Relaxed surfaces of Zn5S6Na2 (P-4m2)

Miller indices refer to the conventional cell with roughly a = 3.8 Å, c = 17.2 Å. A slab's termination, or an adsorbate's site, needn't be the most stable one. Unless it was free, the lattice is the bulk crystal's, which may come from another functional.

A (001) slab (2 Na, 6 S and 5 Zn atoms), relaxed in r2SCAN+rVV10:
13
Lattice="3.8162 0 0 0 3.8162 0 0 0 29.9611" pbc="T T F"
Na 0 1.908 7.46
S 1.908 0 8.207
Zn 0 0 9.654
S 0 1.908 10.981
Zn 1.908 1.908 12.311
S 1.908 0 13.646
Zn 0 0 14.981
S 0 1.908 16.315
Zn 1.908 1.908 17.65
S 1.908 0 18.98
Zn 0 0 20.307
S 0 1.908 21.754
Na 1.908 0 22.501

A (213) slab (14 Na, 42 S and 35 Zn atoms), relaxed in r2SCAN+rVV10 with the first 39 atoms held:
91
Lattice="8.5333 0 0 -1.7067 17.9155 0 0 0 28.1936" pbc="T T F"
S 1.707 12.173 11.794
S 4.267 15.06 11.824
S 2.56 2.741 11.935
S 6.827 17.857 11.88
S 5.12 5.539 11.992
S 7.68 8.425 12.021
Zn 0 13.788 12.203
Zn 6.827 1.463 12.316
Zn 2.56 16.578 12.261
Zn 0.853 4.264 12.372
Zn 3.413 7.054 12.43
Na 1.707 9.45 12.606
Na 4.267 11.636 12.845
S 6.827 12.661 13.43
S 5.12 0.429 13.515
S 0.853 15.547 13.459
S 7.68 3.229 13.571
S 1.707 6.026 13.627
S 4.267 8.913 13.657
Zn 5.12 14.276 13.838
Zn -0.853 17.066 13.897
Zn 3.413 1.951 13.952
Zn 5.973 4.752 14.007
Zn 0 7.541 14.066
Na 6.827 9.937 14.242
Na 0.853 12.124 14.48
S 3.413 13.148 15.065
S 5.973 16.035 15.095
S 1.707 0.917 15.151
S 4.267 3.717 15.206
S 6.827 6.514 15.263
S 0.853 9.401 15.292
Zn 1.707 14.764 15.474
Zn 4.267 17.554 15.532
Zn 0 2.439 15.587
Zn 2.56 5.239 15.643
Zn 5.12 8.029 15.701
Na 3.413 10.425 15.877
Na 5.973 12.612 16.116
Zn 8.263 0.227 8.491
S 1.067 1.868 8.633
S 5.041 16.642 8.563
Na 2.372 10.304 9.451
Zn 5.25 0.134 9.563
Zn 8.033 3.17 9.665
S 4.748 11.745 9.775
Zn 6.178 13.316 9.845
S 5.983 2.228 10.139
S -0.71 14.629 10.087
S 1.637 17.169 10.188
S 0.2 5.148 10.283
S 2.79 7.991 10.423
Zn 1.853 0.905 10.723
Zn 6.061 16.07 10.684
Zn 3.351 13.278 10.815
Na 5.175 8.829 11.023
Zn 4.474 3.587 11.181
Na -0.88 11.023 11.294
Zn 7.192 6.346 11.36
S 0.114 13.601 16.677
S 2.642 16.463 16.746
S 6.834 1.381 16.787
S 0.901 4.156 16.795
S 5.887 9.927 16.814
S 3.418 7.001 16.898
Zn 2.652 0.087 17.14
Zn 7.033 15.252 17.133
Zn 5.083 3.002 17.306
Zn 7.798 5.644 17.406
Zn 1.608 8.476 17.421
Na -0.192 10.913 17.683
Na 2.806 13.2 17.858
S 3.317 1.944 18.395
S 2.48 10.448 18.428
S 5.522 14.102 18.423
S -0.621 16.921 18.438
Zn 7.659 0.051 18.484
S 6.094 4.577 18.577
Zn 4.505 9.503 18.599
Zn 4.827 6.386 18.666
S 0.073 7.414 18.671
Zn 4.694 0.614 19.33
Na -0.152 14.114 19.605
Zn 3.971 15.283 19.618
Zn 7.183 8.868 19.667
S 5.078 8.031 20.179
S 4.584 17.426 20.237
S 7.406 11.018 20.25
Na 5.025 12.341 20.461
S 2.512 13.86 20.507
Na 1.458 11.289 20.844

A (101) slab (6 Na, 18 S and 15 Zn atoms), relaxed in r2SCAN+rVV10 with the first 13 atoms held:
39
Lattice="3.8162 0 0 0 17.5874 0 0 0 25.6369" pbc="T T F"
Zn 1.908 1.362 11.135
Zn 0 10.733 11.264
S 0 2.661 11.424
S 1.908 12.028 11.551
Na 0 6.148 12.199
Zn 0 15.931 12.419
S 1.908 17.233 12.708
S 0 8.922 12.816
Zn 0 3.542 13.574
Zn 1.908 12.913 13.703
S 1.908 4.939 13.885
S 0 14.215 13.992
Na 1.908 7.713 14.502
S 0 3.652 7.534
S 1.908 12.778 7.73
Zn 1.908 2.548 7.867
Zn 0 11.583 8.152
Na 0 7.058 8.324
S 1.908 0.484 8.853
S 0 9.606 9.175
Zn 0 16.873 9.179
Zn 0 4.376 9.804
Zn 1.908 13.607 9.86
S 1.908 5.774 9.969
S 0 14.964 10.25
Na 1.908 8.556 10.846
Zn 1.908 0.462 14.997
S 0 1.837 15.149
Zn 0 9.864 15.054
S 1.908 11.171 15.239
Na 0 5.414 15.921
Zn 0 15.222 16.27
S 0 8.014 16.445
S 1.908 16.461 16.553
Zn 1.908 12.597 17.03
Zn 0 2.982 17.162
S 1.908 4.048 17.787
S 0 13.444 17.81
Na 1.908 7.146 18.056

A (201) slab (12 Na, 36 S and 30 Zn atoms), relaxed in r2SCAN+rVV10 with the first 30 atoms held:
78
Lattice="3.8162 0 0 0 34.5481 0 0 0 26.0405" pbc="T T F"
Na 1.908 9.118 10.955
S 0 27.201 11.045
Zn 0 11.35 11.203
S 1.908 12.668 11.349
Zn 1.908 31.264 11.496
S 0 32.59 11.644
Zn 0 16.642 11.791
S 1.908 17.967 11.938
Zn 1.908 2.019 12.086
S 0 3.341 12.233
Zn 0 21.934 12.379
S 1.908 23.356 12.537
Na 0 6.892 12.627
S 0 9.716 12.941
Na 1.908 26.181 12.851
Zn 0 28.413 13.099
S 1.908 29.731 13.246
Zn 1.908 13.779 13.393
S 0 15.105 13.54
Zn 0 33.705 13.687
S 1.908 0.482 13.835
Zn 1.908 19.083 13.982
S 0 20.405 14.129
Zn 0 4.449 14.276
S 1.908 5.872 14.434
Na 0 23.955 14.524
Na 1.908 8.696 14.748
S 0 26.78 14.838
Zn 0 10.928 14.996
S 1.908 12.246 15.142
S 1.908 13.02 7.513
S 0 33.211 7.722
Zn 0 11.89 8.044
S 1.908 18.475 8.032
Zn 1.908 32.142 8.153
S 0 3.876 8.278
Zn 0 17.349 8.471
S 1.908 23.742 8.496
Zn 1.908 2.775 8.73
Na 0 7.353 8.657
Zn 0 22.526 8.768
Na 1.908 26.477 8.977
S 0 10.008 9.253
S 1.908 30.179 9.339
Zn 1.908 14.143 9.507
S 0 15.491 9.761
Zn 0 29.008 9.769
Zn 0 34.135 9.879
S 1.908 0.914 10.034
Zn 1.908 19.465 10.121
S 0 20.83 10.298
Zn 0 4.858 10.416
S 1.908 6.286 10.466
Na 0 24.396 10.79
Zn 1.908 30.722 15.443
S 0 32.115 15.356
Zn 0 16.191 15.632
S 1.908 17.536 15.714
Zn 1.908 1.562 15.977
S 0 2.929 16.068
Zn 0 21.497 16.275
Na 0 6.604 16.381
S 1.908 22.876 16.454
S 0 9.262 16.639
Na 1.908 25.926 16.619
Zn 1.908 13.797 16.788
Zn 0 33.614 17.055
S 1.908 29.41 17.233
Zn 0 28.14 17.291
Zn 1.908 19.054 17.409
S 0 14.778 17.471
S 1.908 0.074 17.728
Zn 0 4.33 17.913
S 0 20.018 18.093
Na 1.908 8.546 18.318
S 1.908 5.452 18.417
Na 0 23.647 18.457
S 0 26.276 18.544

A (100) slab (6 Na, 18 S and 15 Zn atoms), relaxed in r2SCAN+rVV10 with the first 13 atoms held:
39
Lattice="3.8162 0 0 0 17.1683 0 0 0 24.3606" pbc="T T F"
Zn 0 0 11.226
S 1.908 1.334 11.226
Zn 0 5.325 11.226
S 1.908 6.756 11.226
Na 1.908 9.598 11.226
Zn 0 11.844 11.226
S 1.908 13.17 11.226
Zn 1.908 2.668 13.134
S 0 3.998 13.134
Na 0 7.571 13.134
S 0 10.412 13.134
Zn 1.908 14.5 13.134
S 0 15.835 13.134
S 1.908 6.719 7.141
S 1.908 1.438 7.282
S 1.908 13.19 7.332
Na 1.908 9.559 7.387
Zn 0 5.536 7.533
Zn 0 0.384 7.833
Zn 0 12.222 8.037
S 0 10.314 9.244
Zn 1.908 2.649 9.272
S 0 4.02 9.26
Zn 1.908 14.492 9.297
S 0 15.824 9.306
Na 0 7.577 9.358
S 1.908 1.31 15.014
S 1.908 13.146 14.993
Na 1.908 9.546 15.108
Zn 0 17.122 15.132
Zn 0 5.299 15.157
S 1.908 6.68 15.174
Zn 0 11.771 15.231
Zn 1.908 2.991 16.545
Zn 1.908 14.824 16.504
S 0 10.263 16.836
S 0 4.03 17.12
Na 0 7.661 17.146
S 0 15.903 17.07

A (112) slab (8 Na, 24 S and 20 Zn atoms), relaxed in r2SCAN+rVV10 with the first 26 atoms held:
52
Lattice="5.397 0 0 0 17.9967 0 0 0 27.6033" pbc="T T F"
Zn 2.698 4.27 11.581
Na 1.349 8.751 11.575
S 4.048 0.058 11.671
S 4.048 9.528 11.82
Zn 2.698 13.833 11.758
S 1.349 2.6 12.47
S 1.349 12.159 12.647
Zn 0 16.378 12.559
S 4.048 5.231 13.297
Zn 2.698 0.927 13.359
S 4.048 14.701 13.446
Na 1.349 6.008 13.542
Zn 2.698 10.489 13.536
Na 4.048 7.942 14.15
Zn 0 3.461 14.155
S 1.349 17.246 14.246
Zn 0 13.024 14.333
S 1.349 8.719 14.394
S 4.048 1.791 15.045
Zn 2.698 15.569 15.133
S 4.048 11.35 15.221
Zn 0 0.117 15.933
S 1.349 4.422 15.872
S 1.349 13.892 16.02
Na 4.048 5.199 16.116
Zn 0 9.68 16.11
S 3.919 16.155 8.164
Zn 0.058 17.604 8.415
S 1.524 1.039 9.013
Zn 4.988 14.701 9.63
Zn 2.742 17.194 9.936
S 3.855 12.849 9.957
S 1.761 5.992 10.535
Na 4.42 6.613 10.711
S 1.34 15.542 10.8
Zn 0.367 1.33 10.953
Zn 4.952 11.521 11.408
Zn 2.327 12 16.576
S 4.084 16.399 16.728
Zn 2.645 2.679 16.787
Na 1.318 6.944 16.757
S 4.119 7.908 16.914
S 1.283 1.02 17.622
S 1.253 10.569 17.883
Zn 3.017 17.553 18.345
S 4.025 3.684 18.432
Zn 2.458 8.746 18.364
Zn 4.816 1.627 19.01
Na 1.425 4.297 19.064
S 1.735 6.999 19.528
Na 4.421 6.655 19.584
S 3.879 0.134 20.269

A (113) slab (10 Na, 30 S and 25 Zn atoms), relaxed in r2SCAN+rVV10:
65
Lattice="5.397 0 0 2.6985 18.9813 0 0 0 26.8587" pbc="T T F"
Na 4.725 2.894 7.485
S 1.977 3.226 7.739
S 6.491 16.098 7.661
S 3.811 10.221 7.91
Zn 5.328 11.648 8.365
Na 1.244 5.655 8.702
Zn 2.537 1.327 8.764
Zn 2.6 15.238 8.861
S 3.996 18.487 8.983
Zn 4.804 8.554 9.124
S 3.855 6.577 9.15
S 6.875 12.791 9.285
Zn 5.56 16.924 9.537
Zn 2.627 10.868 9.882
S 4.242 2.008 10.219
S 6.651 9.061 10.407
S 4.115 15.106 10.464
Na 1.44 2.901 10.645
Zn 0.168 0.149 10.857
Zn 2.607 7.209 11.059
Zn 5.39 13.283 11.065
Na 4.046 4.626 11.202
S 6.75 17.446 11.532
S 4.041 11.455 11.635
S 1.29 5.424 11.667
Zn 2.695 15.719 12.208
Zn 5.368 9.642 12.288
S 1.4 0.946 12.758
S 4.004 7.868 12.824
S 6.75 13.883 12.836
Na 4.106 1.618 12.97
Zn 5.38 18.054 13.317
Zn 2.672 12.076 13.429
Zn 5.38 6.098 13.542
Na 1.407 3.553 13.888
S 6.75 10.269 14.022
S 4.004 16.283 14.035
S 4.098 4.224 14.101
Zn 5.368 14.509 14.57
Zn 2.695 8.433 14.651
S 4.041 12.697 15.224
S 6.687 18.728 15.192
S 1.354 6.706 15.327
Na 1.348 0.545 15.656
Zn 5.39 10.869 15.794
Zn 2.607 16.943 15.8
Zn 2.866 5.022 16.002
Na 4.139 2.27 16.214
S 4.115 9.046 16.395
S 6.651 15.09 16.452
S 1.543 3.163 16.64
Zn 2.627 13.284 16.977
Zn 5.56 7.228 17.322
S 6.875 11.361 17.573
Zn 4.804 15.597 17.735
S 3.855 17.575 17.709
S 3.996 5.665 17.875
Zn 2.6 8.914 17.998
Zn 5.235 3.844 18.094
Na 6.641 18.497 18.157
Zn 5.328 12.503 18.494
S 3.811 13.931 18.949
S 4.675 1.944 19.12
S 6.491 8.054 19.198
Na 2.026 2.277 19.374

A (223) slab (16 Na, 48 S and 40 Zn atoms), relaxed in r2SCAN+rVV10 with the first 48 atoms held:
104
Lattice="5.397 0 0 2.6985 35.2781 0 0 0 28.0437" pbc="T T F"
S 4.048 0.369 11.656
S 1.349 12.509 11.745
Na 6.746 24.388 11.774
Zn 2.698 19.307 11.962
Zn 5.397 31.443 12.051
Na 4.048 26.362 12.239
S 1.349 2.963 12.267
S 4.048 15.102 12.357
S 6.746 27.154 12.426
Zn 5.397 21.893 12.572
Zn 2.698 34.04 12.663
Zn 2.698 10.908 12.754
S 4.048 5.647 12.9
S 6.746 17.699 12.969
Na 1.349 6.44 13.087
S 4.048 29.838 13.059
Zn 2.698 1.358 13.275
Zn 5.397 13.494 13.364
Na 4.048 8.413 13.552
S 4.048 20.292 13.58
S 1.349 9.206 13.739
S 6.746 32.432 13.67
Zn 5.397 3.944 13.885
Zn 2.698 16.091 13.976
Zn 5.397 28.238 14.068
S 6.746 22.976 14.213
S 4.048 35.028 14.282
S 4.048 11.89 14.372
Na 4.048 23.769 14.4
Zn 5.397 18.688 14.588
Zn 2.698 30.824 14.677
S 4.048 2.343 14.894
Na 6.746 25.742 14.865
S 1.349 14.483 14.983
S 4.048 26.535 15.052
Zn 2.698 21.274 15.198
Zn 5.397 33.42 15.289
Zn 5.397 10.289 15.381
S 1.349 5.028 15.527
S 4.048 17.079 15.595
Na 4.048 5.82 15.713
S 6.746 29.219 15.685
Zn 5.397 0.739 15.902
Zn 2.698 12.875 15.99
Na 1.349 7.794 16.179
S 6.746 19.673 16.207
S 4.048 31.813 16.297
S 4.048 8.586 16.366
S 6.6 33.542 8.342
Zn 2.724 35.023 8.488
S 1.512 1.186 8.984
S 6.978 24.175 8.966
Na 4.219 24.866 9.003
Na 6.568 27.151 9.398
S 6.549 15.625 9.621
S 4.686 4.093 9.716
Zn 2.622 17.171 9.741
S 3.849 27.547 9.77
Zn 7.672 32.149 9.847
S 0.934 5.422 10.004
Zn 5.37 34.7 10.017
Zn 2.425 22.568 10.182
Na 4.117 7.049 10.33
S 4.18 18.496 10.3
S 6.602 30.333 10.413
Zn 5.448 2.008 10.641
Na 0.772 10.005 10.722
S 6.691 20.782 10.976
S 4.028 33.071 11.008
S 3.534 9.566 11.054
Zn 2.314 14.362 11.095
Zn 2.848 4.419 11.263
Zn 5.333 16.79 11.332
Zn 2.793 28.839 11.263
S 4.082 23.53 11.665
Zn 2.629 3.278 16.44
Zn 5.384 15.386 16.592
Zn 2.673 27.657 16.769
Na 6.571 23.106 16.916
Zn 5.338 27.176 16.939
S 6.806 34.314 16.868
S 3.892 22.401 16.997
Zn 5.021 30.04 17.002
S 1.36 11.246 17.084
Zn 2.601 17.941 17.202
Zn 4.876 20.427 17.351
S 1.208 1.831 17.566
S 3.881 14.01 17.65
S 6.877 25.72 17.679
Zn 2.887 9.673 18.002
Zn 3.079 0.543 18.123
S 3.82 4.499 18.235
Zn 5.019 12.234 18.187
S 1.425 16.261 18.283
Na 4.028 24.975 18.347
Na 1.116 4.644 18.372
S 4.134 28.431 18.361
Zn 5.288 17.639 18.757
Zn 4.423 2.283 18.896
Na 4.196 6.988 18.945
S 3.799 19.156 18.904
S 1.603 7.887 19.093
Zn 5.731 9.574 19.351
S 4.03 10.829 19.72

A (211) slab (14 Na, 42 S and 35 Zn atoms), relaxed in r2SCAN+rVV10 with the first 32 atoms held:
91
Lattice="8.5333 0 0 -3.4133 17.253 0 0 0 26.4128" pbc="T T F"
Na -0.853 10.226 11.16
S -0.853 7.398 11.441
S 1.707 16.517 11.392
Zn -2.56 15.189 11.524
Zn 3.413 5.974 11.583
S 1.707 11.121 11.929
S 7.68 2.002 11.977
Zn 3.413 0.675 12.109
Na 1.707 8.293 12.21
S 4.267 13.95 12.505
S 1.707 4.738 12.563
Zn 0 12.63 12.636
Zn 5.973 3.415 12.695
Na 4.267 10.395 12.858
S 4.267 7.567 13.139
S -1.707 16.686 13.09
Zn 2.56 15.358 13.222
Zn 0 6.143 13.281
S -1.707 11.29 13.627
S 4.267 2.171 13.676
Zn 0 0.844 13.808
Na 6.827 8.462 13.908
S 0.853 14.118 14.203
S 6.827 4.907 14.261
Zn 5.12 12.798 14.334
Zn 2.56 3.583 14.393
Na 0.853 10.564 14.557
S 0.853 7.736 14.838
S 3.413 16.854 14.789
Zn -0.853 15.527 14.921
Zn 5.12 6.312 14.979
S 3.413 11.459 15.325
S 3.602 4.368 7.324
S 5.633 13.33 7.25
Na 6.216 9.882 7.474
Na 1.4 6.025 7.646
Zn -0.66 13.703 7.557
S 0.089 15.843 7.866
S 6.331 7.207 8.08
S -0.19 11.477 8.073
Zn 4.332 6.217 8.308
S 5.737 1.406 8.453
Zn 4.371 14.576 8.548
Zn 7.113 3.004 8.577
Zn -1.359 17.078 9.022
Zn 4.15 3.119 9.105
Na 2.179 10.447 9.105
S 2.506 13.504 9.109
S 0.072 4.385 9.199
Zn -2.059 12.279 9.234
S 2.771 7.302 9.721
S 5.1 16.397 9.701
Zn 6.978 5.913 9.882
Zn 0.911 14.942 9.852
S 2.557 1.745 10.221
S 4.956 10.878 10.17
Zn 6.727 0.561 10.362
Na 5.205 8.209 10.489
S 5.148 4.539 10.837
S -0.922 13.754 10.829
Zn 3.365 12.464 10.932
Zn 0.894 3.198 11.003
Zn 5.158 1.054 15.435
S 0.9 2.287 15.452
Na 3.259 8.643 15.721
S 3.399 5.104 16.034
Zn 1.866 13.029 15.996
S -2.452 14.204 16.014
Zn -0.648 3.905 16.074
Na 6.019 10.559 16.183
Zn -0.607 7.033 16.441
S -0.04 17.117 16.449
S 5.872 7.911 16.518
Zn 4.418 15.687 16.641
S 5.96 2.671 16.968
S 0.312 11.819 17.165
Zn 1.922 6.385 17.354
Zn 1.246 15.671 17.362
Zn 1.709 1.34 17.527
Zn 3.848 3.548 17.619
Zn -1.701 12.69 17.682
S 2.843 14.34 17.744
S -0.051 5.307 17.773
Zn 7.224 1.276 17.987
Na 3.044 11.299 18.176
S 2.214 8.38 18.304
S -3.268 17.042 18.37
Na -0.221 9.737 18.764
S 5.726 11.177 18.874
Na 4.789 8.54 18.973
S 2.66 2.567 19.109

A (111) slab (8 Na, 24 S and 20 Zn atoms), relaxed in r2SCAN+rVV10 with the first 25 atoms held:
52
Lattice="5.397 0 0 2.6985 17.3791 0 0 0 28.4326" pbc="T T F"
Zn 2.698 11.281 11.915
S 1.349 3.321 12.029
Zn 5.397 13.906 12.327
S 4.048 6.046 12.458
Na 1.349 6.85 12.584
Zn 2.698 16.541 12.742
Na 4.048 8.853 12.899
S 6.746 9.658 13.025
Zn 2.698 1.798 13.156
S 4.048 12.382 13.454
Zn 5.397 4.422 13.568
S 6.746 15.014 13.867
S 1.349 0.27 14.281
Zn 5.397 10.862 14.58
S 4.048 2.902 14.695
Zn 2.698 13.487 14.993
S 1.349 5.627 15.123
Na 4.048 6.431 15.25
Zn 5.397 16.122 15.407
Na 1.349 8.434 15.565
S 4.048 9.239 15.691
Zn 5.397 1.379 15.822
S 6.746 11.963 16.119
Zn 2.698 4.003 16.234
S 4.048 14.595 16.533
S 6.574 15.691 8.519
Zn 8.063 17.232 8.514
S 1.529 1.252 8.849
S 4.075 3.761 9.192
Zn 2.296 14.484 10.076
Zn 5.385 17.076 10.086
Zn 5.446 2.409 10.277
S 6.688 12.607 10.727
Zn 3.209 4.417 11.051
S 4.059 15.425 11.19
S 4.108 0.721 11.618
S 6.939 17.061 16.997
Zn 2.758 10.505 17.335
S 1.209 2.558 17.432
Zn 5.064 12.814 17.357
Zn 2.717 1.033 17.535
S 3.972 5.101 17.845
Na 1.392 6.201 18.065
Na 4.043 7.844 18.273
S 1.417 8.894 18.36
S 3.978 11.681 18.929
Zn 5.576 3.961 19.001
Zn 5.116 9.896 19.651
S 1.189 4.915 20.653
Na 3.942 5.589 21.008
S 4.314 8.348 21.027
Na 1.59 7.928 21.124
